Relaxed crystal structures

AlHfBO5 (P4/nmm), relaxed in r2SCAN:
{"group": "P4/nmm", "origin": 2, "cell": {"a": 6.518, "c": 4.436}, "sites": [["Al", "2a", 0.75, 0.25, 0], ["Hf", "2c", 0.25, 0.25, 0.2662], ["B", "2b", 0.75, 0.25, 0.5], ["O", "2c", 0.25, 0.25, 0.8383], ["O", "8i", 0.25, 0.5728, 0.2943]]}

AlHfBO5 (P212121), relaxed in r2SCAN:
{"group": "P2_12_12_1", "cell": {"a": 6.679, "b": 5.324, "c": 8.022}, "sites": [["Hf", "4a", 0.5907, 0.7335, 0.0906], ["Al", "4a", 0.9917, -0.0079, 0.2572], ["B", "4a", 0.3576, 0.2773, 0.0674], ["O", "4a", 0.1921, 0.2362, 0.1918], ["O", "4a", 0.5192, 0.3729, 0.1795], ["O", "4a", 0.3356, 0.4886, 0.9485], ["O", "4a", 0.3959, 0.0346, 0.9815], ["O", "4a", 0.8632, 0.2544, 0.3408]]}

AlHfBO5 (P21/c), relaxed in r2SCAN:
{"group": "P2_1/n", "cell": {"a": 6.867, "b": 9.856, "c": 4.829, "beta": 108.82}, "sites": [["Hf", "4e", 0.1825, 0.1112, 0.138], ["Al", "4e", 0.8034, 0.0836, 0.3551], ["B", "4e", 0.0264, 0.3542, 0.222], ["O", "4e", 1.0046, 0.9637, 0.2603], ["O", "4e", 0.9799, 0.2201, 0.3144], ["O", "4e", 0.1396, 0.3096, 0.0004], ["O", "4e", 0.1638, 0.436, 0.4533], ["O", "4e", 0.8405, 0.4277, 0.0682]]}

AlHfBO5 (P21/c), relaxed in r2SCAN:
{"group": "P2_1/c", "cell": {"a": 4.702, "b": 7.345, "c": 9.339, "beta": 88.14}, "sites": [["Hf", "4e", 0.9536, 0.0893, 0.3345], ["Al", "4e", 0.4631, 0.278, 0.0962], ["B", "4e", 0.6171, 0.4049, 0.323], ["O", "4e", 0.2244, 0.415, 0.0011], ["O", "4e", 0.6741, 0.2849, 0.4406], ["O", "4e", 0.7851, 0.3138, 0.2019], ["O", "4e", 0.2656, 0.0855, 0.1634], ["O", "4e", 0.3257, 0.4129, 0.2696]]}

CeAlBO5 (P21/c), relaxed in r2SCAN:
{"group": "P2_1/c", "cell": {"a": 4.825, "b": 7.523, "c": 9.973, "beta": 91.14}, "sites": [["Ce", "4e", 0.9881, 0.0983, 0.3268], ["Al", "4e", 0.4743, 0.2611, 0.0759], ["B", "4e", 0.5676, 0.4027, 0.3234], ["O", "4e", 0.218, 0.4094, 0.0211], ["O", "4e", 0.6591, 0.2828, 0.4301], ["O", "4e", 0.7177, 0.3356, 0.1992], ["O", "4e", 0.3192, 0.0802, 0.1556], ["O", "4e", 0.2683, 0.4018, 0.2999]]}

AlHfBO5 (P21/c), relaxed in r2SCAN:
{"group": "P2_1/c", "cell": {"a": 4.643, "b": 7.286, "c": 9.503, "beta": 86.2}, "sites": [["Hf", "4e", 1.0281, 0.0915, 0.3383], ["B", "4e", 0.4599, 0.2986, 0.0657], ["Al", "4e", 0.4846, 0.4134, 0.3397], ["O", "4e", 0.191, 0.3938, 0.0338], ["O", "4e", 0.6298, 0.2292, 0.429], ["O", "4e", 0.6372, 0.3918, 0.1655], ["O", "4e", 0.3627, 0.1238, 0.1299], ["O", "4e", 0.1195, 0.3903, 0.3126]]}

AlHfBO5 (P-1), relaxed in r2SCAN:
{"group": "P-1", "cell": {"a": 4.742, "b": 6.194, "c": 6.032, "alpha": 77.63, "beta": 112.63, "gamma": 107.53}, "sites": [["Hf", "2i", 0.3879, 0.7359, 0.3983], ["Al", "2i", 0.9096, 0.1511, 0.2694], ["B", "2i", 0.6916, 0.7682, -0.0051], ["O", "2i", -0.007, 0.7629, 0.0223], ["O", "2i", 0.642, 0.8583, 0.1644], ["O", "2i", 0.428, 0.7113, 0.796], ["O", "2i", 0.2106, 0.9826, 0.4421], ["O", "2i", 0.2046, 0.4004, 0.4105]]}

AlHfBO5 (C2/m), relaxed in r2SCAN:
{"group": "C2/m", "cell": {"a": 4.71, "b": 13.291, "c": 4.965, "beta": 96.37}, "sites": [["Al", "4g", 0, 0.1881, 0], ["Hf", "4h", 0, 0.3511, 0.5], ["B", "4i", 0.0907, 0, 0.3217], ["O", "4i", 0.2214, 0, 0.6194], ["O", "8j", 0.1918, 0.0907, 0.211], ["O", "8j", 0.2341, 0.2825, 0.2362]]}

AlHfBO5 (P-1), relaxed in r2SCAN:
{"group": "P-1", "cell": {"a": 4.725, "b": 6.983, "c": 4.961, "alpha": 91.12, "beta": 96.74, "gamma": 72.22}, "sites": [["Al", "2i", 0.8032, 0.3754, -0.0035], ["Hf", "2i", 0.3293, 0.3004, 0.5001], ["B", "2i", 0.0939, -0.0047, 0.3228], ["O", "2i", 0.2113, 0.0154, 0.6208], ["O", "2i", 0.0962, 0.1773, 0.1972], ["O", "2i", 0.2923, 0.8151, 0.227], ["O", "2i", 0.9607, 0.5579, 0.2387], ["O", "2i", 0.5167, 0.4291, 0.2338]]}

AlHfBO5 (C2/c), relaxed in r2SCAN:
{"group": "C2/c", "cell": {"a": 11.189, "b": 4.723, "c": 11.662, "beta": 84.36}, "sites": [["Hf", "8f", 0.3021, 0.209, 0.1356], ["Al", "8f", 0.1355, 0.7178, 0.0743], ["B", "8f", 0.004, 0.2162, 0.1167], ["O", "8f", 0.9913, 0.9252, 0.1178], ["O", "8f", 0.9181, 0.3857, 0.0728], ["O", "8f", 0.1032, 0.3606, 0.1465], ["O", "8f", 0.2786, 0.502, 0.0099], ["O", "8f", 0.2065, 0.8484, 0.2021]]}

AlHfBO5 (P-1), relaxed in r2SCAN:
{"group": "P-1", "cell": {"a": 4.626, "b": 5.248, "c": 31.875, "alpha": 88.88, "beta": 89.39, "gamma": 90.29}, "sites": [["B", "2i", 0.7535, 0.75, 0], ["O", "2i", 0.0545, 0.7499, 0], ["O", "2i", 0.5982, 0.8592, 0.0322], ["O", "2i", 0.3973, 0.3592, 0.0322], ["Al", "2i", 0.2459, 0.6743, 0.0523], ["Al", "2i", 0.7468, 0.1746, 0.0522], ["B", "2i", 0.7401, 0.5996, 0.1045], ["B", "2i", 0.2449, 0.1001, 0.1042], ["O", "2i", 0.5466, 0.099, 0.1046], ["O", "2i", 0.4385, 0.5999, 0.1047], ["O", "2i", 0.0922, 0.2106, 0.1361], ["O", "2i", 0.8939, 0.4901, 0.0722], ["O", "2i", 0.889, 0.7091, 0.1366], ["O", "2i", 0.0953, 0.9897, 0.0721], ["Al", "2i", 0.7318, 0.0232, 0.1565], ["Al", "2i", 0.2453, 0.5211, 0.157], ["B", "2i", 0.195, 0.9379, 0.2088], ["B", "2i", 0.7657, 0.4306, 0.2088], ["O", "2i", 0.0604, 0.4462, 0.2084], ["O", "2i", 0.9066, 0.9652, 0.2068], ["O", "2i", 0.6637, 0.4779, 0.2493], ["O", "2i", 0.3793, 0.835, 0.1791], ["O", "2i", 0.3171, 0.0106, 0.2469], ["O", "2i", 0.5905, 0.3436, 0.1778], ["Hf", "2i", 0.03, 0.2719, 0.2798], ["Al", "2i", 0.5264, 0.7647, 0.2713], ["O", "2i", 0.245, 0.595, 0.2973], ["O", "2i", 0.7847, 0.9477, 0.2964], ["O", "2i", 0.7849, 0.4368, 0.3328], ["O", "2i", 0.2443, 0.0996, 0.3324], ["Hf", "2i", 0.0105, 0.7669, 0.3464], ["Hf", "2i", 0.5104, 0.2652, 0.3748], ["O", "2i", 0.7377, 0.9364, 0.3872], ["O", "2i", 0.2797, 0.5909, 0.3872], ["O", "2i", 0.7381, 0.4299, 0.4268], ["O", "2i", 0.2727, 0.0876, 0.4267], ["Hf", "2i", 0.5044, 0.7575, 0.4384], ["Hf", "2i", 0.0025, 0.2538, 0.4684], ["O", "2i", 0.2326, 0.5824, 0.4799], ["O", "2i", 0.7703, 0.9225, 0.4799]]}

AlHfBO5 (P212121), relaxed in r2SCAN:
{"group": "P2_12_12_1", "cell": {"a": 4.652, "b": 7.307, "c": 9.526}, "sites": [["Hf", "4a", 0.9209, 0.3083, 0.3418], ["Al", "4a", 0.5263, 0.4505, 0.093], ["B", "4a", 0.6569, 0.6647, 0.3269], ["O", "4a", 0.3344, 0.6515, 0.0266], ["O", "4a", 0.7547, 0.5458, 0.44], ["O", "4a", 0.7753, 0.5692, 0.2039], ["O", "4a", 0.2103, 0.3462, 0.1722], ["O", "4a", 0.3512, 0.7126, 0.3249]]}

GaHfBO5 (P21/c), relaxed in r2SCAN:
{"group": "P2_1/c", "cell": {"a": 4.721, "b": 7.423, "c": 9.593, "beta": 90.21}, "sites": [["Hf", "4e", 0.9483, 0.0857, 0.3334], ["Ga", "4e", 0.4671, 0.2634, 0.0858], ["B", "4e", 0.6196, 0.4072, 0.3172], ["O", "4e", 0.2193, 0.4177, 0.0034], ["O", "4e", 0.6874, 0.2862, 0.4316], ["O", "4e", 0.7827, 0.3165, 0.2012], ["O", "4e", 0.2511, 0.0843, 0.1689], ["O", "4e", 0.3246, 0.4229, 0.2776]]}

GaHfBO5 (P-1), relaxed in r2SCAN:
{"group": "P-1", "cell": {"a": 4.85, "b": 6.971, "c": 5.018, "alpha": 90.24, "beta": 97.19, "gamma": 75.86}, "sites": [["Ga", "2i", 0.7972, 0.3604, -0.0022], ["Hf", "2i", 0.305, 0.3131, 0.5107], ["B", "2i", 0.1069, -0.0079, 0.3351], ["O", "2i", 0.1836, 0.0377, 0.6292], ["O", "2i", 0.1072, 0.1725, 0.1952], ["O", "2i", 0.3135, 0.8221, 0.2554], ["O", "2i", 0.9836, 0.5521, 0.2498], ["O", "2i", 0.527, 0.4322, 0.2481]]}

AlHfBO5 (P21/c), relaxed in r2SCAN:
{"group": "P2_1/c", "cell": {"a": 4.849, "b": 4.947, "c": 13.834, "beta": 89.8}, "sites": [["Hf", "4e", -0.0039, 0.2502, 0.9192], ["Al", "4e", 0.4988, 0.743, 0.9071], ["B", "4e", 0.8335, 0.0107, 0.7497], ["O", "4e", 0.2365, -0.0646, 0.9624], ["O", "4e", 0.7602, 0.5613, 0.9669], ["O", "4e", 0.6996, 0.9782, 0.8417], ["O", "4e", 0.3126, 0.4982, 0.8405], ["O", "4e", 0.9519, 0.296, 0.7678]]}

AlHfBO5 (Cc), relaxed in r2SCAN:
{"group": "Cc", "cell": {"a": 10.08, "b": 7.098, "c": 9.367, "beta": 104}, "sites": [["Al", "4a", 0, 0.0922, 0], ["Al", "4a", 0.2485, 0.3707, 0.8724], ["Hf", "4a", 0.2309, 0.0574, 0.3573], ["Hf", "4a", 0.4801, 0.0905, 0.7102], ["B", "4a", 0.1272, 0.3242, 0.5353], ["B", "4a", 0.3688, 0.3477, 0.1926], ["O", "4a", 0.0811, 0.1607, 0.1928], ["O", "4a", 0.116, 0.1339, 0.5137], ["O", "4a", 0.1314, 0.4078, 0.6679], ["O", "4a", 0.1354, 0.4291, 0.4122], ["O", "4a", 0.1348, 0.181, 0.9109], ["O", "4a", 0.3448, 0.1708, 0.8223], ["O", "4a", 0.3589, 0.1539, 0.2061], ["O", "4a", 0.3685, 0.424, 0.0586], ["O", "4a", 0.3745, 0.4563, 0.3162], ["O", "4a", 0.3933, 0.1776, 0.5069]]}

GaHfBO5 (Cc), relaxed in r2SCAN:
{"group": "Cc", "cell": {"a": 10.257, "b": 7.238, "c": 9.494, "beta": 104.01}, "sites": [["Ga", "4a", 0, 0.0926, 0], ["Ga", "4a", 0.2469, 0.367, 0.8696], ["Hf", "4a", 0.2317, 0.0634, 0.3549], ["Hf", "4a", 0.4782, 0.087, 0.7075], ["B", "4a", 0.1241, 0.3271, 0.5305], ["B", "4a", 0.368, 0.3459, 0.1918], ["O", "4a", 0.0822, 0.169, 0.1952], ["O", "4a", 0.121, 0.1401, 0.5112], ["O", "4a", 0.1237, 0.4097, 0.6599], ["O", "4a", 0.1287, 0.4318, 0.4084], ["O", "4a", 0.1349, 0.1698, 0.9042], ["O", "4a", 0.3438, 0.1617, 0.818], ["O", "4a", 0.3593, 0.1563, 0.207], ["O", "4a", 0.3688, 0.4211, 0.0598], ["O", "4a", 0.3714, 0.4552, 0.312], ["O", "4a", 0.3905, 0.1728, 0.5071]]}
